Crystal record: ScGa2P2As (P-6m2)

ScGa2P2As was derived from ScIn2P2As (P-6m2; itself a randomly generated crystal) by replacing In by Ga.

Method
VASP relaxed the cell in PBE+D3(BJ), with PBE PAW potentials (P, Sc_sv, Ga_d, As), a 450 eV cutoff, Gaussian smearing of 0.1 eV.

Computing times, on virtual CPUs of a shared server
Method | k-points | One run
PBE+D3(BJ) (VASP) | 10×10×4 | 2.2 min on 1 CPU
One run is the wall time to compute the 6-atom cell from scratch, at fixed geometry with those k-points, plus any analysis of its bands, orbitals and charges, which differs between methods.

A machine-learned potential finds that this structure, once disturbed, distorts and gains at least 360 meV per atom. The density of states is a broadened average over interpolated bands, and can be 20% or more from the value at the Fermi level itself. The formation energy's elemental references include orthorhombic P.

Structure
Hexagonal, P-6m2 (No. 187), with a = 4.237 Å, c = 9.358 Å
P 2i (2/3, 1/3, 0.196)
Sc 1f (2/3, 1/3, 1/2)
As 1b (0, 0, 1/2)
Ga 2g (0, 0, 0.221)

Properties
Property | PBE+D3(BJ)
Formation energy (eV/atom) | −0.186
Volume per atom (Å³) | 24.24
Density of states at E_F (states/eV per atom) | 0.13

It has no band gap in PBE+D3(BJ).